Relaxed crystal structures

BaGeSi3O9 (P-6c2), relaxed in r2SCAN+rVV10:
{"group": "P-6c2", "cell": {"a": 6.58, "c": 9.553}, "sites": [["Ba", "2a", 0, 0, 0], ["Ge", "2c", "1/3", "2/3", 0], ["Si", "6k", 0.4523, 0.0388, 0.25], ["O", "6k", 0.4064, 0.2636, 0.25], ["O", "12l", 0.1014, 0.4273, 0.1095]]}

CaZrSi2O7 (C2), relaxed in r2SCAN+rVV10:
{"group": "C2", "cell": {"a": 6.845, "b": 8.643, "c": 4.678, "beta": 101.41}, "sites": [["Ca", "2a", 0, 0, 0], ["Zr", "2a", 0, 0.607, 0], ["Si", "4c", 0.2138, 0.2848, 0.4196], ["O", "2b", 0, 0.2322, 0.5], ["O", "4c", 0.1244, 0.7925, 0.2789], ["O", "4c", 0.1921, 0.4461, 0.2365], ["O", "4c", 0.2343, 0.6445, 0.7856]]}

CaZrSi2O7 (C2), relaxed in HSEsol:
{"group": "C2", "cell": {"a": 6.797, "b": 8.625, "c": 4.665, "beta": 101.6}, "sites": [["Ca", "2a", 0, 0, 0], ["Zr", "2a", 0, 0.6092, 0], ["Si", "4c", 0.214, 0.2869, 0.4176], ["O", "2b", 0, 0.2364, 0.5], ["O", "4c", 0.1227, 0.7929, 0.2804], ["O", "4c", 0.192, 0.4483, 0.2355], ["O", "4c", 0.2358, 0.647, 0.7891]]}
